Relaxed structures from a DFT study of N in place of O at the 180° domain wall on (010) in polar orthorhombic (Pca21) HfO2

They can include metastable forms and reference structures, such as a clean host or a free molecule. Learned potentials proposed many of the starting structures, and made any amorphous part.

The defect with the wall at one place (Hf72NO143, charge -1), relaxed in r2SCAN+rVV10:
216
Lattice="5.0761 5.1789 0 -5.0761 5.1789 0 -0.0003 0.0001 44.8924" pbc="T T T"
O -1.308 1.524 -0.002
O 1.263 3.739 0.01
O -1.275 4.019 0.014
O 3.801 4.018 0.014
O -3.846 6.234 -0.001
O 1.23 6.234 -0.001
O -1.308 6.703 -0.002
O 1.263 8.918 0.01
Hf 0.044 2.499 1.187
Hf -2.492 5.261 1.187
Hf 2.584 5.261 1.187
Hf 0.045 7.678 1.187
O 1.792 1.872 2.203
O -0.747 5.892 2.204
O 4.33 5.892 2.204
O 1.792 7.051 2.203
O -0.822 3.332 2.806
O -3.361 4.433 2.806
O 1.716 4.433 2.806
O -0.822 8.51 2.806
Hf -2.57 2.739 3.84
Hf 2.506 2.739 3.84
Hf -0.032 5.026 3.841
Hf -0.032 10.205 3.841
O -1.286 1.387 4.809
O -3.825 6.379 4.81
O 1.252 6.379 4.809
O -1.286 6.566 4.809
O 1.256 3.798 5.2
O -1.282 3.968 5.2
O 3.794 3.968 5.2
O 1.256 8.977 5.2
Hf -0.018 2.427 6.16
Hf -2.556 5.34 6.159
Hf 2.52 5.34 6.159
Hf -0.018 7.606 6.16
O 1.817 1.905 7.136
O -0.721 5.863 7.136
O 4.355 5.863 7.137
O 1.817 7.084 7.136
O -0.721 3.274 7.847
O -3.26 4.495 7.847
O 1.817 4.495 7.847
O -0.721 8.453 7.847
Hf -2.557 2.752 8.824
Hf 2.52 2.752 8.824
Hf -0.018 5.018 8.825
Hf -0.018 10.197 8.825
O -1.283 1.381 9.783
O -3.821 6.39 9.783
O 1.255 6.39 9.783
O -1.283 6.559 9.783
O 1.251 3.792 10.174
O -1.287 3.979 10.174
O 3.789 3.979 10.174
O 1.251 8.971 10.174
Hf -0.033 2.44 11.144
Hf -2.57 5.332 11.143
Hf 2.506 5.332 11.143
Hf -0.033 7.619 11.144
O 1.716 1.848 12.177
O -0.823 5.925 12.177
O 4.253 5.925 12.177
O 1.716 7.026 12.177
O -0.747 3.307 12.781
O -3.286 4.466 12.78
O 1.79 4.466 12.78
O -0.747 8.485 12.781
Hf -2.495 2.68 13.797
Hf 2.581 2.68 13.797
Hf 0.044 5.096 13.797
Hf 0.045 10.275 13.797
O -1.276 1.44 14.973
O 1.228 3.655 14.986
O -1.311 4.124 14.984
O 3.766 4.124 14.984
O -3.814 6.339 14.969
O 1.262 6.339 14.97
O -1.276 6.619 14.973
O 1.228 8.834 14.986
Hf -0.105 2.679 16.205
Hf -2.641 5.104 16.204
Hf 2.435 5.104 16.204
Hf -0.105 7.858 16.205
O -1.837 3.324 17.194
O 3.239 3.324 17.194
O 0.7 4.462 17.192
O 0.7 9.642 17.193
O 0.83 1.829 17.765
O -1.709 5.958 17.765
O 3.367 5.958 17.765
O 0.83 7.007 17.765
Hf 0.007 5.34 18.85
Hf 0.007 0.161 18.851
Hf -2.532 7.627 18.852
Hf 2.545 7.626 18.851
O 1.249 3.795 19.789
O -1.289 3.993 19.788
O 3.787 3.993 19.789
O 1.249 8.974 19.788
O -1.271 1.388 20.178
O -3.809 6.4 20.178
O 1.267 6.401 20.178
O -1.27 6.567 20.177
Hf -0.01 2.765 21.172
Hf -2.546 5.024 21.171
Hf 2.528 5.026 21.172
Hf -0.008 7.942 21.169
O -1.854 3.273 22.111
O -4.389 4.514 22.11
O 0.685 4.517 22.11
O -1.849 8.455 22.11
O 0.718 1.914 22.828
O -1.818 5.879 22.826
O 3.253 5.877 22.831
O 0.718 7.094 22.83
Hf 0.02 0.177 23.835
Hf 0.023 5.362 23.841
Hf -2.514 7.61 23.836
Hf 2.554 7.611 23.843
O 1.281 3.825 24.734
O -1.265 3.971 24.737
O 3.818 3.968 24.742
O 1.273 9.002 24.749
O -1.241 1.371 25.169
O -3.777 6.413 25.158
O 1.296 6.42 25.173
O -1.24 6.554 25.165
Hf 0.024 2.772 26.125
Hf -2.519 5.02 26.144
Hf 2.561 5.011 26.151
Hf 0.009 7.96 26.156
O -1.827 3.267 27.067
O -4.345 4.513 27.093
O 0.698 4.527 27.056
O -1.839 8.449 27.073
O 0.729 1.919 27.771
O -1.786 5.869 27.803
O 3.254 5.869 27.82
O 0.732 7.1 27.819
Hf 0.063 0.202 28.838
Hf 0.051 5.36 28.795
Hf -2.52 7.567 28.848
Hf 2.581 7.602 28.794
O -1.221 3.939 29.702
O 1.317 3.874 29.692
O 3.856 3.944 29.744
O 1.308 8.977 29.731
O -1.264 1.358 30.159
N -3.765 6.43 30.161
O 1.315 6.42 30.163
O -1.181 6.523 30.157
Hf 0.067 2.733 31.054
Hf -2.514 5.033 31.05
Hf 2.579 5.005 31.078
Hf 0.05 7.942 31.088
O -1.835 3.239 32.054
O -4.361 4.485 32.087
O 0.737 4.491 32.058
O -1.819 8.431 32.062
O 0.674 1.931 32.842
O -1.835 5.838 32.804
O 3.239 5.827 32.813
O 0.702 7.084 32.809
Hf 0.021 0.166 33.746
Hf 0.02 5.334 33.73
Hf -2.523 7.584 33.735
Hf 2.565 7.594 33.724
O 1.298 3.809 34.711
O -1.239 3.941 34.709
O 3.834 3.937 34.707
O 1.3 8.984 34.712
O -1.261 1.356 35.139
O -3.793 6.392 35.145
O 1.275 6.387 35.132
O -1.26 6.533 35.131
Hf 0.022 2.747 36.04
Hf -2.514 4.998 36.042
Hf 2.558 5.002 36.038
Hf 0.022 7.922 36.036
O -1.818 3.265 37.048
O -4.359 4.481 37.046
O 0.717 4.482 37.048
O -1.821 8.443 37.045
O 0.686 1.905 37.768
O -1.85 5.843 37.767
O 3.224 5.841 37.768
O 0.688 7.084 37.766
Hf -0.008 0.154 38.705
Hf -0.007 5.333 38.706
Hf -2.546 7.595 38.705
Hf 2.531 7.593 38.707
O 1.269 3.792 39.699
O -1.27 3.958 39.698
O 3.806 3.958 39.698
O 1.268 8.97 39.698
O -1.287 1.384 40.088
O -3.826 6.365 40.087
O 1.251 6.366 40.088
O -1.287 6.564 40.087
Hf 0.008 2.732 41.025
Hf -2.53 5.019 41.026
Hf 2.546 5.019 41.027
Hf 0.008 7.911 41.026
O -1.708 3.35 42.11
O -4.247 4.401 42.111
O 0.829 4.401 42.111
O -1.708 8.529 42.111
O 0.702 1.856 42.683
O -1.837 5.895 42.684
O 3.239 5.895 42.684
O 0.702 7.035 42.683
Hf 2.435 2.5 43.672
Hf -0.102 5.255 43.673
Hf 4.975 5.255 43.673
Hf 2.435 7.679 43.672

The defect with the wall at one place (Hf72NO143, charge -1), relaxed in r2SCAN+rVV10:
216
Lattice="5.0761 5.1789 0 -5.0761 5.1789 0 -0.0003 0.0001 44.8924" pbc="T T T"
O -1.278 1.524 0.002
O -3.815 6.235 0
O 1.261 6.235 0
O -1.278 6.703 0.002
Hf 0.055 2.5 1.22
Hf -2.485 5.255 1.219
Hf 2.592 5.255 1.22
Hf 0.055 7.679 1.22
O 1.787 1.856 2.21
O -0.75 5.896 2.208
O 4.326 5.896 2.208
O 1.787 7.035 2.209
O -0.878 3.351 2.781
O -3.415 4.401 2.781
O 1.661 4.401 2.781
O -0.878 8.529 2.782
Hf -2.594 2.732 3.867
Hf 2.482 2.732 3.867
Hf -0.056 5.019 3.866
Hf -0.056 10.198 3.866
O -1.298 1.385 4.805
O -3.836 6.365 4.805
O 1.24 6.365 4.804
O -1.298 6.563 4.804
O 1.222 3.792 5.193
O -1.316 3.958 5.194
O 3.76 3.958 5.194
O 1.222 8.97 5.194
Hf -0.04 2.416 6.187
Hf -2.578 5.333 6.188
Hf 2.498 5.333 6.186
Hf -0.04 7.593 6.186
O 1.805 1.905 7.124
O -0.733 5.841 7.124
O 4.341 5.843 7.125
O 1.802 7.084 7.126
O -0.765 3.264 7.847
O -3.303 4.48 7.846
O 1.774 4.481 7.845
O -0.767 8.444 7.844
Hf -2.607 2.743 8.856
Hf 2.469 2.746 8.853
Hf -0.067 5.002 8.855
Hf -0.071 10.177 8.851
O -3.868 6.391 9.747
O -1.325 1.353 9.761
O 1.216 6.387 9.76
O -1.325 6.534 9.752
O 1.193 3.809 10.181
O -1.343 3.937 10.185
O 3.73 3.94 10.184
O 1.191 8.984 10.181
Hf -2.606 5.344 11.146
Hf -0.062 2.405 11.157
Hf 2.472 5.333 11.162
Hf -0.074 7.594 11.168
O 1.818 1.93 12.049
O -0.748 5.826 12.078
O 4.328 5.837 12.088
O 1.79 7.083 12.083
O -0.766 3.252 12.83
O -3.299 4.484 12.806
O 1.754 4.49 12.834
O -0.748 8.417 12.838
Hf 2.424 2.732 13.839
Hf -2.636 2.763 13.805
Hf -0.088 5.004 13.815
Hf -0.071 10.213 13.842
N 1.181 1.25 14.731
O 1.176 6.419 14.729
O -1.321 6.535 14.733
O 3.673 6.522 14.735
O -1.364 3.943 15.148
O 1.175 3.873 15.2
O 3.712 3.938 15.19
O 1.184 8.977 15.161
Hf -0.065 2.388 16.044
Hf -2.648 5.381 16.055
Hf 2.441 5.359 16.098
Hf -0.09 7.602 16.099
O 1.764 1.918 17.12
O -0.762 5.868 17.072
O 4.278 5.868 17.088
O 1.759 7.099 17.074
O -0.746 3.269 17.82
O -3.317 4.512 17.799
O 1.793 4.526 17.837
O -0.758 8.445 17.826
Hf -2.594 2.78 18.737
Hf -0.07 5.011 18.741
Hf -0.067 10.198 18.748
Hf 2.467 2.771 18.768
O 1.191 1.233 19.733
O -1.345 1.374 19.726
O 1.195 6.42 19.718
O -1.345 6.549 19.723
O -1.327 3.967 20.15
O 1.218 9.001 20.143
O 1.21 3.824 20.158
O 3.756 3.97 20.155
Hf -0.072 2.431 21.056
Hf -2.606 5.355 21.058
Hf 2.467 5.361 21.052
Hf -0.064 7.61 21.05
O 1.772 1.913 22.064
O -0.763 5.876 22.061
O 4.308 5.877 22.065
O 1.773 7.093 22.061
O -0.737 3.275 22.782
O -3.274 4.513 22.782
O 1.805 4.516 22.782
O -0.732 8.451 22.781
Hf -2.578 2.763 23.723
Hf 2.5 2.764 23.72
Hf -0.039 5.025 23.72
Hf -0.04 10.202 23.721
O -1.316 1.388 24.715
O -3.854 6.399 24.714
O 1.223 6.4 24.714
O -1.316 6.566 24.714
O 1.241 3.794 25.103
O -1.297 3.992 25.103
O 3.779 3.992 25.103
O 1.241 8.973 25.104
Hf -0.055 2.447 26.041
Hf -2.594 5.339 26.041
Hf 2.483 5.338 26.042
Hf -0.056 7.625 26.041
O 1.661 1.829 27.126
O -0.876 5.957 27.126
O 4.2 5.957 27.126
O 1.661 7.007 27.126
O -0.749 3.323 27.698
O -3.287 4.462 27.699
O 1.789 4.462 27.7
O -0.75 8.502 27.698
Hf -2.482 2.679 28.687
Hf 2.594 2.679 28.687
Hf 0.054 5.103 28.688
Hf 0.054 10.282 28.688
O -1.309 1.439 29.918
O 1.261 3.655 29.906
O -1.277 4.123 29.907
O 3.8 4.124 29.908
O -3.848 6.339 29.922
O 1.228 6.339 29.922
O -1.31 6.618 29.919
O 1.261 8.834 29.906
Hf -0.092 2.68 31.095
Hf -2.632 5.096 31.095
Hf 2.444 5.096 31.095
Hf -0.092 7.859 31.095
O -1.84 3.306 32.111
O 3.236 3.306 32.111
O -4.378 4.466 32.112
O 0.698 4.466 32.112
O 0.773 1.848 32.715
O -1.765 5.924 32.716
O 3.311 5.924 32.715
O 0.773 7.026 32.715
Hf -0.017 0.153 33.749
Hf -0.017 5.332 33.749
Hf -2.555 7.619 33.748
Hf 2.521 7.619 33.748
O 1.238 3.792 34.718
O -1.3 3.979 34.718
O 3.776 3.979 34.718
O 1.238 8.971 34.718
O -1.305 1.381 35.109
O -3.843 6.39 35.109
O 1.233 6.39 35.109
O -1.305 6.56 35.109
Hf -0.031 2.752 36.068
Hf -2.57 5.018 36.068
Hf 2.507 5.018 36.068
Hf -0.031 7.931 36.068
O -1.867 3.274 37.044
O 3.209 3.274 37.044
O -4.405 4.496 37.045
O 0.671 4.496 37.044
O 0.671 1.906 37.756
O -1.867 5.863 37.756
O 3.209 5.863 37.756
O 0.671 7.085 37.756
Hf -0.031 0.162 38.733
Hf -0.031 5.341 38.733
Hf -2.569 7.606 38.732
Hf 2.507 7.606 38.733
O 1.233 3.799 39.691
O -1.305 3.968 39.691
O 3.771 3.968 39.691
O 1.233 8.978 39.691
O -1.301 1.387 40.083
O -3.839 6.38 40.083
O 1.238 6.38 40.083
O -1.301 6.566 40.083
Hf -0.017 2.739 41.052
Hf -2.555 5.027 41.051
Hf 2.521 5.026 41.051
Hf -0.017 7.918 41.052
O -1.767 3.331 42.085
O -4.304 4.434 42.085
O 0.772 4.434 42.085
O -1.767 8.51 42.085
O 0.696 1.873 42.69
O -1.841 5.892 42.688
O 3.235 5.892 42.689
O 0.696 7.052 42.689
Hf 2.445 2.5 43.706
Hf -0.094 5.262 43.705
Hf 4.982 5.263 43.705
Hf 2.445 7.678 43.705
O 1.226 3.74 44.881
O -1.312 4.019 44.878
O 3.764 4.019 44.878
O 1.226 8.919 44.881

The defect with the wall at one place (Hf72NO143, charge -1), relaxed in r2SCAN+rVV10:
216
Lattice="5.0761 5.1789 0 -5.0761 5.1789 0 -0.0003 0.0001 44.8924" pbc="T T T"
Hf 0.08 2.507 1.206
Hf -2.456 5.263 1.207
Hf 2.62 5.263 1.207
Hf 0.08 7.686 1.206
O 1.816 1.867 2.202
O -0.723 5.907 2.203
O 4.353 5.906 2.203
O 1.816 7.046 2.202
O -0.839 3.359 2.777
O -3.378 4.415 2.777
O 1.698 4.415 2.777
O -0.839 8.538 2.777
Hf -2.557 2.742 3.854
Hf 2.519 2.742 3.854
Hf -0.019 5.032 3.854
Hf -0.019 10.211 3.854
O -1.263 1.398 4.801
O -3.801 6.377 4.801
O 1.275 6.377 4.801
O -1.263 6.577 4.801
O 1.262 3.802 5.187
O -1.276 3.973 5.187
O 3.8 3.973 5.187
O 1.262 8.981 5.187
Hf -0.002 2.431 6.176
Hf -2.541 5.345 6.176
Hf 2.536 5.345 6.176
Hf -0.003 7.61 6.176
O 1.833 1.913 7.127
O -0.706 5.864 7.128
O 4.37 5.864 7.128
O 1.832 7.091 7.128
O -0.725 3.285 7.835
O -3.263 4.493 7.835
O 1.814 4.493 7.835
O -0.724 8.463 7.835
Hf -2.554 2.755 8.84
Hf 2.521 2.755 8.841
Hf -0.016 5.023 8.841
Hf -0.017 10.203 8.841
O -1.27 1.389 9.774
O -3.809 6.392 9.773
O 1.267 6.392 9.774
O -1.27 6.565 9.774
O 1.245 3.799 10.164
O -1.293 3.981 10.166
O 3.783 3.98 10.165
O 1.245 8.977 10.165
Hf -0.029 2.447 11.165
Hf -2.567 5.335 11.161
Hf 2.51 5.336 11.161
Hf -0.027 7.622 11.161
O 1.737 1.864 12.156
O -0.806 5.918 12.164
O 4.274 5.916 12.157
O 1.734 7.042 12.164
O -0.763 3.311 12.781
O -3.303 4.464 12.774
O 1.774 4.467 12.772
O -0.762 8.493 12.773
Hf -2.518 2.69 13.824
Hf 2.568 2.686 13.812
Hf 0.029 5.103 13.821
Hf 0.03 10.273 13.811
O -1.246 1.458 14.948
O -3.779 6.327 14.921
O 1.298 6.327 14.945
O -1.242 6.647 14.948
O 1.197 3.653 14.982
O -1.354 4.146 14.987
O 3.734 4.137 14.987
O 1.186 8.833 14.999
Hf -0.118 2.681 16.219
Hf -2.671 5.127 16.24
Hf 2.43 5.111 16.238
Hf -0.141 7.864 16.253
O -1.811 3.365 17.213
O 3.244 3.366 17.218
O 0.712 4.443 17.197
O 0.739 9.598 17.237
O 0.935 1.77 17.659
O -1.612 6.009 17.721
O 3.443 6.013 17.733
O 0.905 6.972 17.739
Hf 0.041 5.346 18.849
Hf 2.569 7.626 18.846
Hf 0.05 0.185 18.884
Hf -2.528 7.585 18.896
O 1.294 3.849 19.771
O -1.248 3.975 19.784
O 3.832 3.977 19.821
O 1.28 8.951 19.811
O -1.297 1.373 20.194
N -3.795 6.423 20.187
O 1.286 6.408 20.198
O -1.209 6.544 20.189
Hf 0.043 2.729 21.119
Hf -2.546 5.043 21.118
Hf 2.553 5.014 21.147
Hf 0.022 7.938 21.158
O -1.846 3.246 22.121
O 0.723 4.488 22.125
O -1.835 8.436 22.128
O -4.373 4.484 22.155
O 0.675 1.925 22.894
O -1.837 5.848 22.855
O 3.239 5.835 22.869
O 0.703 7.079 22.863
Hf 0.013 0.168 23.814
Hf 0.01 5.335 23.796
Hf -2.532 7.588 23.802
Hf 2.557 7.598 23.79
O 1.288 3.81 24.772
O -1.25 3.944 24.77
O 3.824 3.94 24.769
O 1.29 8.985 24.773
O -1.267 1.358 25.2
O -3.8 6.396 25.206
O 1.268 6.391 25.192
O -1.267 6.533 25.192
Hf 0.014 2.751 26.107
Hf -2.523 4.999 26.108
Hf 2.549 5.004 26.104
Hf 0.014 7.925 26.102
O -1.837 3.259 27.101
O -4.378 4.491 27.099
O 0.698 4.492 27.1
O -1.84 8.437 27.097
O 0.683 1.913 27.836
O -1.853 5.84 27.834
O 3.221 5.838 27.835
O 0.685 7.091 27.833
Hf 0.003 0.163 28.774
Hf 0.003 5.342 28.776
Hf -2.535 7.59 28.774
Hf 2.541 7.589 28.776
O 1.278 3.809 29.735
O -1.261 3.944 29.735
O 3.815 3.944 29.735
O 1.277 8.988 29.735
O -1.273 1.357 30.162
O -3.811 6.395 30.161
O 1.266 6.396 30.162
O -1.273 6.537 30.161
Hf 0.005 2.752 31.079
Hf -2.533 5.003 31.079
Hf 2.543 5.002 31.079
Hf 0.005 7.931 31.079
O -1.848 3.259 32.063
O -4.386 4.495 32.063
O 0.69 4.495 32.063
O -1.848 8.438 32.063
O 0.681 1.912 32.798
O -1.857 5.843 32.798
O 3.219 5.843 32.798
O 0.681 7.091 32.798
Hf -0.001 0.164 33.749
Hf -0.001 5.343 33.749
Hf -2.539 7.592 33.749
Hf 2.537 7.592 33.749
O 1.271 3.809 34.7
O -1.268 3.947 34.7
O 3.809 3.947 34.701
O 1.271 8.988 34.7
O -1.274 1.361 35.124
O -3.812 6.396 35.124
O 1.264 6.396 35.124
O -1.274 6.539 35.124
Hf 0.002 2.752 36.054
Hf -2.536 5.005 36.054
Hf 2.541 5.005 36.054
Hf 0.002 7.931 36.054
O -1.842 3.265 37.034
O -4.38 4.493 37.034
O 0.696 4.493 37.034
O -1.842 8.444 37.034
O 0.686 1.908 37.757
O -1.852 5.851 37.757
O 3.224 5.851 37.757
O 0.686 7.087 37.757
Hf -0.006 0.16 38.721
Hf -0.006 5.339 38.721
Hf -2.544 7.6 38.721
Hf 2.532 7.6 38.721
O 1.262 3.798 39.684
O -1.276 3.962 39.684
O 3.8 3.962 39.684
O 1.262 8.977 39.684
O -1.275 1.383 40.078
O -3.814 6.377 40.078
O 1.262 6.377 40.078
O -1.276 6.562 40.078
Hf 0.011 2.738 41.039
Hf -2.527 5.024 41.039
Hf 2.549 5.024 41.039
Hf 0.011 7.917 41.039
O -1.735 3.332 42.079
O -4.274 4.43 42.079
O 0.802 4.43 42.079
O -1.735 8.511 42.079
O 0.721 1.872 42.682
O -1.817 5.889 42.683
O 3.259 5.889 42.683
O 0.721 7.051 42.682
Hf -0.068 0.085 43.693
Hf -0.068 5.264 43.693
Hf -2.607 7.679 43.692
Hf 2.469 7.68 43.692
O -1.256 1.529 44.886
O 1.26 3.745 44.875
O -1.278 4.022 44.878
O 3.798 4.022 44.878
O -3.794 6.239 44.888
O 1.282 6.239 44.888
O -1.256 6.707 44.886
O 1.26 8.924 44.875

The defect with the wall at one place (Hf72NO143, charge -1), relaxed in r2SCAN+rVV10:
216
Lattice="5.0761 5.1789 0 -5.0761 5.1789 0 -0.0003 0.0001 44.8924" pbc="T T T"
Hf 0.086 2.503 1.201
Hf -2.452 5.263 1.201
Hf 2.624 5.263 1.201
Hf 0.086 7.682 1.201
O 1.829 1.87 2.198
O -0.709 5.896 2.198
O 4.367 5.896 2.198
O 1.829 7.049 2.198
O -0.813 3.347 2.786
O -3.351 4.42 2.786
O 1.725 4.42 2.786
O -0.813 8.526 2.786
Hf -2.542 2.739 3.851
Hf 2.534 2.739 3.851
Hf -0.004 5.027 3.851
Hf -0.004 10.206 3.851
O -1.248 1.39 4.798
O -3.786 6.376 4.798
O 1.29 6.376 4.798
O -1.248 6.569 4.798
O 1.279 3.801 5.189
O -1.259 3.966 5.189
O 3.817 3.966 5.189
O 1.279 8.98 5.189
Hf 0.016 2.424 6.17
Hf -2.522 5.342 6.17
Hf 2.554 5.342 6.17
Hf 0.016 7.603 6.17
O 1.862 1.914 7.12
O -0.676 5.853 7.119
O 4.4 5.853 7.12
O 1.862 7.093 7.119
O -0.695 3.274 7.839
O -3.233 4.493 7.84
O 1.843 4.493 7.84
O -0.695 8.452 7.84
Hf -2.535 2.755 8.837
Hf 2.541 2.755 8.837
Hf 0.003 5.011 8.836
Hf 0.004 10.19 8.837
O -1.252 1.369 9.753
O -3.791 6.398 9.753
O 1.286 6.398 9.752
O -1.253 6.547 9.753
O 1.27 3.813 10.173
O -1.268 3.953 10.174
O 3.808 3.953 10.174
O 1.27 8.992 10.174
Hf 0.008 2.421 11.145
Hf -2.529 5.346 11.145
Hf 2.546 5.348 11.142
Hf 0.008 7.597 11.143
O 1.859 1.916 12.082
O -0.678 5.85 12.083
O 4.395 5.852 12.084
O 1.857 7.094 12.085
O -0.692 3.273 12.81
O -3.23 4.493 12.81
O 1.846 4.495 12.806
O -0.694 8.451 12.806
Hf -2.534 2.747 13.814
Hf 2.542 2.752 13.808
Hf 0.007 5.018 13.814
Hf 0.003 10.192 13.809
O -1.246 1.376 14.738
O -3.792 6.391 14.724
O 1.295 6.386 14.739
O -1.251 6.556 14.727
O 1.266 3.798 15.129
O -1.271 3.964 15.136
O 3.803 3.971 15.133
O 1.264 8.974 15.133
Hf 0.002 2.435 16.127
Hf -2.545 5.335 16.113
Hf 2.537 5.328 16.133
Hf -0.015 7.622 16.141
O 1.786 1.871 17.092
O -0.77 5.885 17.1
O 4.297 5.917 17.135
O 1.756 7.032 17.136
O -3.255 4.466 17.735
O 1.8 4.469 17.742
O -0.71 3.287 17.764
O -0.727 8.446 17.758
Hf -2.474 2.688 18.77
Hf 2.548 2.658 18.809
Hf -4.984 5.131 18.803
Hf 0.056 5.12 18.774
O -1.279 4.111 19.95
O -1.22 6.603 19.931
O -1.332 1.424 19.983
O 1.262 3.763 19.957
O 3.804 4.11 19.964
N -3.814 6.42 19.956
O 1.262 6.38 19.958
O 1.263 8.857 19.957
Hf -0.022 2.658 21.106
Hf -2.642 5.133 21.112
Hf 2.47 5.121 21.142
Hf -0.075 7.866 21.145
O -1.824 3.267 22.155
O -4.371 4.465 22.177
O 0.727 4.467 22.173
O -1.839 8.467 22.151
O 0.747 1.868 22.818
O -1.767 5.917 22.777
O 3.301 5.886 22.812
O 0.774 7.031 22.777
Hf -0.003 0.156 23.802
Hf -0.008 5.328 23.782
Hf -2.548 7.614 23.788
Hf 2.544 7.622 23.774
O 1.262 3.797 24.785
O -1.275 3.971 24.78
O 3.799 3.964 24.777
O 1.264 8.974 24.78
O -1.296 1.377 25.186
O -3.832 6.391 25.189
O 1.235 6.387 25.174
O -1.301 6.555 25.175
Hf -0.014 2.752 26.107
Hf -2.55 5.013 26.106
Hf 2.522 5.018 26.1
Hf -0.013 7.926 26.101
O -1.854 3.272 27.106
O -4.394 4.493 27.103
O 0.682 4.495 27.106
O -1.856 8.45 27.103
O 0.672 1.915 27.831
O 3.21 5.849 27.83
O -1.864 5.851 27.829
O 0.674 7.094 27.828
Hf -0.015 0.167 28.77
Hf -0.014 5.348 28.773
Hf -2.552 7.598 28.77
Hf 2.524 7.596 28.772
O 1.262 3.814 29.738
O -1.276 3.951 29.738
O 3.8 3.951 29.738
O 1.262 8.992 29.737
O -1.29 1.365 30.161
O -3.829 6.399 30.161
O 1.248 6.4 30.162
O -1.291 6.545 30.161
Hf -0.01 2.756 31.076
Hf -2.548 5.009 31.076
Hf 2.528 5.009 31.077
Hf -0.01 7.936 31.077
O -1.86 3.266 32.065
O -4.398 4.499 32.065
O 0.678 4.499 32.065
O -1.86 8.445 32.066
O 0.669 1.918 32.798
O -1.869 5.847 32.798
O 3.207 5.847 32.798
O 0.669 7.097 32.798
Hf -0.012 0.169 33.746
Hf -0.012 5.348 33.746
Hf -2.55 7.596 33.746
Hf 2.526 7.596 33.746
O 1.262 3.814 34.702
O -1.276 3.952 34.702
O 3.8 3.952 34.702
O 1.262 8.993 34.702
O -1.284 1.366 35.125
O -3.822 6.4 35.125
O 1.254 6.4 35.125
O -1.284 6.545 35.125
Hf -0.005 2.756 36.051
Hf -2.544 5.01 36.051
Hf 2.533 5.01 36.051
Hf -0.006 7.934 36.051
O -1.848 3.27 37.035
O -4.386 4.496 37.035
O 0.69 4.496 37.035
O -1.848 8.449 37.035
O 0.68 1.913 37.758
O -1.858 5.853 37.758
O 3.218 5.853 37.758
O 0.68 7.091 37.758
Hf -0.011 0.163 38.718
Hf -0.011 5.342 38.718
Hf -2.549 7.602 38.718
Hf 2.527 7.602 38.718
O 1.261 3.801 39.685
O -1.278 3.965 39.685
O 3.799 3.965 39.685
O 1.261 8.98 39.685
O -1.28 1.388 40.079
O -3.818 6.378 40.079
O 1.258 6.378 40.079
O -1.28 6.566 40.078
Hf 0.01 2.739 41.036
Hf -2.528 5.026 41.036
Hf 2.548 5.026 41.036
Hf 0.01 7.918 41.036
O -1.73 3.337 42.083
O -4.268 4.428 42.083
O 0.808 4.428 42.083
O -1.73 8.516 42.083
O 0.723 1.874 42.682
O -1.815 5.892 42.682
O 3.261 5.892 42.682
O 0.723 7.053 42.682
Hf -0.067 0.086 43.689
Hf -0.067 5.265 43.689
Hf -2.606 7.68 43.689
Hf 2.47 7.68 43.689
O -1.256 1.527 44.886
O 1.271 3.746 44.881
O -1.267 4.02 44.881
O 3.809 4.02 44.881
O -3.794 6.239 44.886
O 1.282 6.239 44.886
O -1.256 6.706 44.886
O 1.271 8.925 44.881
